Relaxed surfaces of LiLuTe2 (P-3m1)

Miller indices refer to the conventional cell with roughly a = 4.3 Å, c = 7.1 Å. A slab's termination, or an adsorbate's site, needn't be the most stable one. Unless it was free, the lattice is the bulk crystal's, which may come from another functional.

A (0001) slab (4 Li, 4 Lu and 8 Te atoms), relaxed in r2SCAN:
16
Lattice="4.249 0 0 0 7.3595 0 0 0 29.4401" pbc="T T F"
Li 0 7.35 8.152
Te 0 2.419 9.376
Te 2.125 6.15 9.396
Lu 2.125 3.636 11.08
Lu 0 0.046 11.258
Te 0 4.886 12.888
Te 2.125 1.248 12.988
Li 2.125 3.734 14.658
Li 0 7.305 14.782
Te 0 2.432 16.452
Te 2.125 6.153 16.552
Lu 2.125 3.633 18.183
Lu 0 0.044 18.36
Te 0 4.889 20.044
Te 2.125 1.261 20.064
Li 2.125 3.689 21.288

A (0001) slab (2 Li, 2 Lu and 4 Te atoms), relaxed in r2SCAN with the first 4 atoms held:
8
Lattice="4.249 0 0 -2.1245 3.6798 0 0 0 27.6619" pbc="T T F"
Lu 0 0 11.17
Te 2.125 1.227 12.942
Li 0 0 14.72
Te 0 2.453 16.498
Li 0 0 8.014
Te 0 2.453 9.241
Lu 0 0 18.364
Te 2.125 1.227 20.026

A (10-12) slab (6 Li, 6 Lu and 12 Te atoms), relaxed in r2SCAN:
24
Lattice="4.249 0 0 0 10.2261 0 0 0 28.8615" pbc="T T F"
Te 2.125 0.404 7.625
Lu 0 2.426 8.235
Te 2.125 4.538 8.268
Li 2.125 7.324 8.399
Te 0 7.933 10.173
Li 0 4.956 10.429
Lu 2.125 10.075 10.564
Te 0 1.938 11.12
Te 2.125 5.27 12.718
Li 2.125 2.268 13.224
Lu 0 7.36 13.168
Te 2.125 9.489 13.544
Te 0 2.651 15.318
Li 0 9.873 15.637
Lu 2.125 4.781 15.694
Te 0 6.87 16.144
Te 2.125 10.203 17.742
Lu 0 2.065 18.298
Li 2.125 7.184 18.432
Te 2.125 4.208 18.689
Li 0 4.817 20.463
Te 0 7.602 20.594
Lu 2.125 9.715 20.626
Te 0 1.51 21.236

A (10-13) slab (14 Li, 14 Lu and 28 Te atoms), relaxed in r2SCAN:
56
Lattice="8.4981 0 0 2.1245 13.1254 0 0 0 29.1737" pbc="T T F"
Te 8.497 3.148 7.827
Te 4.251 3.187 7.751
Li 8.493 0.408 7.895
Lu 2.156 4.983 8.822
Lu 6.342 4.985 8.824
Te 8.499 7.021 9.259
Te 4.249 7.062 9.315
Te 4.207 12.995 9.721
Te 8.539 12.998 9.723
Li 4.254 9.737 9.953
Li 8.493 9.684 9.955
Lu 4.249 1.865 10.412
Lu 8.498 1.93 10.63
Te 2.151 3.858 11.51
Te 6.348 3.86 11.515
Li 2.121 6.975 11.496
Li 6.376 6.986 11.488
Te 2.123 9.956 11.775
Te 6.375 9.971 11.774
Lu 4.24 11.994 12.578
Lu 8.507 11.993 12.579
Te 4.249 0.826 13.33
Te 8.498 0.826 13.439
Li 4.262 3.82 13.577
Li 8.479 3.864 13.606
Te 4.25 6.862 13.789
Te 8.497 6.859 13.784
Lu 2.125 8.856 14.587
Lu 6.374 8.856 14.587
Te 8.497 10.85 15.385
Te 4.25 10.852 15.39
Li 2.143 0.723 15.568
Li 6.361 0.767 15.596
Te 2.125 3.76 15.734
Te 6.373 3.761 15.843
Lu 4.24 5.719 16.594
Lu 8.507 5.718 16.596
Te 6.372 7.741 17.4
Te 2.126 7.756 17.399
Te 4.275 0.727 17.658
Te 8.472 0.728 17.663
Li 2.128 10.737 17.678
Li 6.371 10.726 17.685
Lu 2.124 2.656 18.544
Lu 6.374 2.721 18.762
Li 4.254 8.028 19.219
Li 8.493 7.975 19.221
Te 4.208 4.714 19.45
Te 8.54 4.717 19.453
Te 8.498 10.65 19.859
Te 4.248 10.691 19.915
Lu 6.405 12.727 20.349
Lu 2.093 12.729 20.351
Te 2.125 1.439 21.347
Li 2.13 4.179 21.279
Te 6.372 1.399 21.423

A (10-11) slab (10 Li, 10 Lu and 20 Te atoms), relaxed in r2SCAN:
40
Lattice="8.2743 0 0 -2.182 8.2132 0 0 0 31.5753" pbc="T T F"
Li 5.838 8.128 8.479
Te 4.471 3.382 8.828
Te 3.305 7.475 8.798
Lu 2.048 4.889 9.442
Lu 3.12 0.877 9.504
Te 0.468 2.336 9.491
Te -0.567 6.431 9.486
Li 5.105 5.587 10.634
Li 6.102 1.78 10.674
Te 2.377 5.024 12.323
Te 3.492 0.935 12.372
Lu 0.827 2.409 12.544
Lu -0.257 6.537 12.524
Te 6.519 3.934 12.794
Te 5.42 8.03 12.775
Li 3.911 3.252 14.184
Li 2.832 7.333 14.171
Te 1.284 2.542 15.515
Te 0.199 6.647 15.51
Lu 6.956 4.049 15.8
Lu 5.867 8.15 15.775
Te 5.445 1.444 16.06
Te 4.349 5.552 16.065
Li 2.818 0.734 17.392
Li 1.715 4.866 17.404
Te 0.211 0.052 18.782
Te -0.872 4.17 18.8
Lu 5.903 1.577 19.032
Lu 4.805 5.662 19.051
Te 3.238 3.052 19.203
Te 2.171 7.175 19.252
Li 0.628 2.206 20.901
Li -0.557 6.612 20.942
Te 6.262 1.65 22.084
Lu 3.61 3.109 22.071
Te 5.115 5.769 22.089
Lu 2.499 7.31 22.133
Te 2.258 0.604 22.747
Te 1.243 4.724 22.777
Li 6.985 4.072 23.097
